Relaxed structures from a DFT study of the aqueous cleavage of the B-F bond of [BF3-F]⁻ by water; 3 further explicit waters

They can include metastable forms and fragments. Learned potentials proposed many of the starting structures.

The reactants' complex (1 B, 4 F, 8 H and 4 O atoms, charge -1, singlet), relaxed in B3LYP-D4 in a continuum of water:
17
pbc="F F F"
F 1.79 -0.585 -1.217
B 1.47 0.665 -1.799
F 2.484 1.042 -2.687
F 0.242 0.557 -2.49
F 1.348 1.636 -0.778
O -0.894 1.533 1.008
O -1.924 -0.352 -0.782
O -0.061 -2.058 0.407
O 0.046 -0.449 2.674
H -0.09 1.738 0.497
H -1.387 0.926 0.406
H -1.36 -1.051 -0.373
H -1.379 -0.033 -1.523
H -0.003 -1.577 1.267
H 0.655 -1.671 -0.129
H -0.316 0.322 2.169
H -0.621 -0.643 3.35

The products' complex (1 B, 4 F, 8 H and 4 O atoms, charge -1, singlet), relaxed in B3LYP-D4 in a continuum of water:
17
pbc="F F F"
F -1.955 0.675 2.441
B -1.873 0.355 1.069
F -1.332 1.494 0.386
F -3.158 0.103 0.553
F -0.808 -1.694 -1.331
O 1.268 -0.284 -2.393
O -1.045 -0.826 0.867
O 1.48 -0.373 1.727
O 1.418 1.495 -0.277
H 0.501 -0.819 -2.087
H 0.973 0.125 -3.221
H -0.929 -1.3 -0.353
H -0.129 -0.721 1.242
H 1.62 0.305 1.017
H 2.092 -1.094 1.516
H 1.404 0.912 -1.074
H 0.474 1.647 -0.084
